Relaxed structures: Fd-3m YIr2(111) on Pbcn Mo2C(010)

2 cells of YIr2(111) on 2 of Mo2C(010), with [10-1] along [001]; the film is strained by +2.6% and −2.0% in the plane and +0.1% along its normal. The learned potential PET-MAD placed the film on the substrate, for up to three pairs of terminations. DFT then relaxed up to 6 Å on each side of the interface, with the rest of the substrate held and the rest of the film rigid, and the same atoms of each slab alone.

The interface (16 C, 24 Ir, 32 Mo and 12 Y atoms), relaxed in r2SCAN+rVV10:
84
Lattice="0 5.2073 0 -9.4419 0 0 0 0 38.4" pbc="T T F"
C -7.083 3.9 7.031
C -2.362 3.9 7.031
Mo -5.833 0.239 7.364
Mo -1.112 0.239 7.364
Mo -8.335 2.352 7.366
Mo -3.614 2.352 7.366
C -7.082 1.297 8.561
C -2.361 1.297 8.561
Mo -5.819 3.008 8.578
Mo -1.098 3.008 8.578
Mo -8.344 4.793 8.577
Mo -3.623 4.793 8.577
Mo -5.933 0.425 10.154
Mo -1.212 0.425 10.154
Mo -8.231 2.175 10.153
Mo -3.51 2.175 10.153
C -4.721 3.903 10.162
C 0 3.903 10.162
C -4.721 1.301 11.621
C 0 1.301 11.621
Mo -5.929 3.016 11.619
Mo -1.208 3.016 11.619
Mo -8.236 4.793 11.622
Mo -3.515 4.793 11.622
Mo -5.883 0.421 13.165
Mo -1.153 0.414 13.159
Mo -8.294 2.178 13.164
Mo -3.565 2.172 13.162
C -7.079 3.895 13.168
C -2.364 3.898 13.164
Mo -5.85 3.011 14.607
Mo -1.158 3.002 14.631
Mo -8.314 4.77 14.625
Mo -3.574 4.796 14.614
C -7.085 1.287 14.654
C -2.37 1.299 14.672
Mo -1.213 0.364 16.183
Mo -5.939 0.455 16.213
Mo -8.279 2.099 16.164
C -0.02 3.84 16.194
C -4.656 3.938 16.159
Mo -3.45 2.187 16.275
Mo -5.954 3.052 17.384
Mo -8.214 4.79 17.489
Mo -1.249 2.912 17.567
Mo -3.501 4.962 17.624
C -0.093 1.185 17.803
C -4.84 1.368 17.794
Ir -1.413 0.156 19.048
Ir -5.803 0.007 19.09
Y -7.924 2.102 19.363
Y -3.663 2.536 19.6
Ir -3.669 5.19 20.901
Ir -1.272 3.938 21.241
Ir -1.301 1.383 21.332
Ir -5.991 3.825 21.302
Ir -5.923 1.294 21.442
Ir -8.533 2.688 21.784
Y -8.343 0.061 22.797
Y -3.577 2.648 22.868
Ir -2.071 0.027 23.437
Ir -6.713 2.658 23.582
Y -5.197 0.023 23.968
Y -0.541 2.645 24.159
Ir -0.507 0.027 25.666
Ir -7.589 1.334 25.67
Ir -2.869 1.336 25.674
Ir -5.228 2.631 25.666
Ir -7.59 3.939 25.674
Ir -2.868 3.938 25.67
Y -5.23 0.031 27.272
Y -0.509 2.635 27.272
Ir -8.4 0.034 27.867
Ir -3.68 2.637 27.867
Y -2.119 0.031 28.253
Y -6.84 2.635 28.253
Ir -6.807 0.026 29.971
Ir -4.504 1.309 29.989
Ir -9.232 1.359 29.988
Ir -2.086 2.63 29.971
Ir -9.225 3.912 29.989
Ir -4.511 3.962 29.988
Y -2.121 0.021 31.392
Y -6.842 2.625 31.392

The strained slab of Fd-3m YIr2(111) alone (24 Ir and 12 Y atoms), relaxed in r2SCAN+rVV10:
36
Lattice="0 5.2073 0 -9.4419 0 0 0 0 25.6" pbc="T T F"
Ir -4.872 5.187 6.752
Ir -2.29 5.189 6.821
Y -3.576 2.585 6.992
Y -8.355 5.186 7.26
Ir -6.017 1.307 8.715
Ir -6.017 3.86 8.714
Ir -1.182 1.309 8.772
Ir -1.181 3.861 8.773
Ir -8.376 2.584 8.924
Ir -3.696 5.186 8.969
Y -3.589 2.583 10.426
Y -8.31 5.188 10.485
Ir -6.775 2.586 10.967
Ir -1.957 5.19 10.985
Y -5.182 5.186 11.499
Y -0.464 2.583 11.558
Ir -7.506 1.283 13.147
Ir -5.145 2.58 13.143
Ir -2.785 3.886 13.147
Ir -0.424 5.183 13.143
Ir -2.786 1.285 13.151
Ir -7.507 3.888 13.151
Y -0.426 2.583 14.749
Y -5.147 5.187 14.749
Ir -3.597 2.586 15.344
Ir -8.318 5.19 15.344
Y -6.758 2.584 15.73
Y -2.037 5.187 15.73
Ir -2.003 2.579 17.448
Ir -6.724 5.182 17.448
Ir -9.149 1.308 17.465
Ir -4.421 1.257 17.466
Ir -9.142 3.861 17.466
Ir -4.428 3.911 17.465
Y -6.759 2.574 18.869
Y -2.038 5.177 18.869

The interface (16 C, 24 Ir, 32 Mo and 12 Y atoms), relaxed in r2SCAN+rVV10:
84
Lattice="0 5.2073 0 -9.4419 0 0 0 0 38.4" pbc="T T F"
C -7.083 1.304 7.019
C -2.362 1.304 7.019
Mo -6.102 3.021 7.24
Mo -1.381 3.021 7.24
Mo -8.051 4.79 7.241
Mo -3.33 4.79 7.241
C -9.44 3.905 8.548
C -4.719 3.905 8.548
Mo -5.931 0.409 8.612
Mo -1.21 0.409 8.612
Mo -8.233 2.192 8.613
Mo -3.513 2.192 8.613
C -4.721 1.301 10.094
C -0.001 1.301 10.094
Mo -5.919 3.012 10.067
Mo -1.198 3.012 10.067
Mo -8.246 4.797 10.069
Mo -3.526 4.797 10.069
Mo -5.875 0.409 11.612
Mo -1.155 0.409 11.612
Mo -8.287 2.193 11.613
Mo -3.566 2.193 11.613
C -7.081 3.904 11.605
C -2.36 3.904 11.605
C -7.07 1.294 13.075
C -2.371 1.306 13.093
Mo -5.867 3.009 13.073
Mo -1.182 3.027 13.116
Mo -8.267 4.775 13.104
Mo -3.554 4.787 13.104
Mo -5.931 0.413 14.642
Mo -1.206 0.401 14.623
Mo -8.245 2.173 14.588
C -4.732 3.889 14.604
C -0.017 3.892 14.624
Mo -3.504 2.2 14.671
C -9.413 1.309 16.078
Mo -5.904 2.997 16.095
Mo -8.217 4.772 16.077
Mo -3.57 4.795 16.095
C -4.721 1.282 16.18
Mo -1.141 3.093 16.233
Mo -1.349 0.559 17.434
Mo -6.06 0.393 17.558
Mo -8.165 1.999 17.603
Mo -3.548 2.365 17.621
C -7.087 3.797 17.648
C -2.381 4.02 17.724
Ir -5.772 2.917 18.925
Y -8.734 4.359 19.302
Ir -0.622 1.843 19.372
Y -3.761 5.125 19.536
Ir -6.605 1.445 20.859
Ir -4.222 2.736 21.116
Ir -1.745 4.022 21.31
Ir -6.492 4.134 21.271
Ir -8.992 0.483 21.506
Ir -2.021 1.385 21.454
Y -8.893 2.951 22.717
Y -4.298 0.203 22.814
Ir -7.334 0.296 23.438
Ir -2.723 2.886 23.43
Y -5.831 2.845 23.879
Y -1.124 0.287 23.989
Ir -5.816 0.293 25.575
Ir -8.178 1.602 25.583
Ir -3.456 1.6 25.58
Ir -1.095 2.897 25.575
Ir -8.177 4.204 25.58
Ir -3.457 4.206 25.583
Y -1.097 0.297 27.182
Y -5.818 2.901 27.182
Ir -4.268 0.3 27.777
Ir -8.989 2.904 27.777
Y -7.429 0.297 28.162
Y -2.708 2.901 28.162
Ir -2.674 0.292 29.881
Ir -5.099 1.625 29.898
Ir -0.371 1.575 29.898
Ir -7.395 2.896 29.881
Ir -5.092 4.178 29.898
Ir -0.378 4.229 29.898
Y -7.43 0.287 31.302
Y -2.709 2.891 31.302

The interface (16 C, 24 Ir, 32 Mo and 12 Y atoms), relaxed in r2SCAN+rVV10:
84
Lattice="0 5.2073 0 -9.4419 0 0 0 0 38.4" pbc="T T F"
C -7.083 1.304 7.4
C -2.362 1.304 7.4
Mo -6.102 3.021 7.622
Mo -1.381 3.021 7.622
Mo -8.051 4.79 7.623
Mo -3.33 4.79 7.623
C -9.44 3.905 8.93
C -4.719 3.905 8.93
Mo -5.931 0.409 8.994
Mo -1.21 0.409 8.994
Mo -8.233 2.192 8.995
Mo -3.513 2.192 8.995
Mo -5.919 3.012 10.448
Mo -1.198 3.012 10.448
C -4.721 1.301 10.476
C -0.001 1.301 10.476
Mo -8.246 4.797 10.451
Mo -3.526 4.797 10.451
Mo -5.875 0.409 11.994
Mo -1.155 0.409 11.994
Mo -8.287 2.193 11.995
Mo -3.566 2.193 11.995
C -7.081 3.904 11.986
C -2.36 3.904 11.986
C -7.083 1.308 13.47
C -2.346 1.297 13.472
Mo -5.883 3.016 13.473
Mo -1.168 3.023 13.489
Mo -8.268 4.792 13.479
Mo -3.564 4.803 13.47
Mo -5.907 0.42 15.007
Mo -1.203 0.416 15.031
Mo -8.237 2.18 15.029
Mo -3.529 2.194 14.985
C -9.435 3.911 14.988
C -4.711 3.91 14.988
Mo -5.942 2.986 16.424
Mo -1.158 3.082 16.526
Mo -8.233 4.781 16.462
Mo -3.523 4.826 16.474
C -4.73 1.305 16.564
C -0.013 1.311 16.564
Mo -3.358 2.289 17.814
Mo -1.389 0.558 17.942
Mo -6.071 0.32 17.954
Mo -8.053 2 18.011
C -7.032 3.768 18.069
C -2.374 4.024 18.178
Y -8.864 4.109 19.699
Y -3.909 0.818 20.108
Ir -7.08 1.103 20.212
Ir -2.382 3.719 20.166
Y -5.722 3.518 20.646
Y -0.816 1.322 20.989
Ir -3.248 2.422 22.392
Ir -7.933 5.036 22.384
Ir -5.574 1.087 22.491
Ir -7.864 2.443 22.463
Ir -0.824 3.767 22.455
Ir -3.126 4.979 22.556
Y -5.53 3.718 24.072
Y -0.804 1.132 24.165
Ir -3.955 1.117 24.607
Ir -8.698 3.742 24.591
Y -7.126 1.128 25.163
Y -2.405 3.732 25.163
Ir -2.44 1.126 26.793
Ir -4.778 2.415 26.813
Ir -0.046 2.443 26.812
Ir -7.161 3.73 26.793
Ir -4.767 5.047 26.812
Ir -0.057 5.019 26.813
Y -7.165 1.125 28.44
Y -2.445 3.728 28.44
Ir -0.874 1.131 28.904
Ir -5.595 3.734 28.904
Y -4.042 1.124 29.754
Y -8.762 3.727 29.754
Ir -8.712 1.12 30.996
Ir -6.403 2.423 31.02
Ir -1.692 2.433 31.028
Ir -3.991 3.723 30.996
Ir -6.413 5.036 31.028
Ir -1.682 5.027 31.02

The strained slab of Fd-3m YIr2(111) alone (24 Ir and 12 Y atoms), relaxed in r2SCAN+rVV10:
36
Lattice="0 5.2073 0 -9.4419 0 0 0 0 25.6" pbc="T T F"
Y -3.88 1.134 7.149
Y -8.6 3.737 7.149
Ir -7.08 1.133 7.64
Ir -2.359 3.737 7.64
Y -0.789 1.134 8.354
Y -5.51 3.738 8.354
Ir -5.544 1.135 9.832
Ir -7.868 2.427 9.826
Ir -3.145 2.446 9.827
Ir -0.823 3.739 9.832
Ir -3.147 5.03 9.826
Ir -7.866 5.05 9.827
Y -0.798 1.135 11.556
Y -5.519 3.738 11.556
Ir -3.971 1.136 11.959
Ir -8.692 3.74 11.959
Y -7.123 1.134 12.546
Y -2.402 3.737 12.546
Ir -2.437 1.132 14.177
Ir -4.774 2.421 14.196
Ir -0.043 2.449 14.196
Ir -7.157 3.735 14.177
Ir -0.053 5.024 14.196
Ir -4.764 5.053 14.196
Y -7.162 1.13 15.823
Y -2.441 3.734 15.823
Ir -0.871 1.136 16.287
Ir -5.592 3.74 16.287
Y -4.038 1.129 17.137
Y -8.759 3.733 17.137
Ir -8.708 1.125 18.38
Ir -6.399 2.429 18.403
Ir -1.689 2.438 18.411
Ir -3.987 3.729 18.38
Ir -6.41 5.042 18.411
Ir -1.679 5.032 18.403
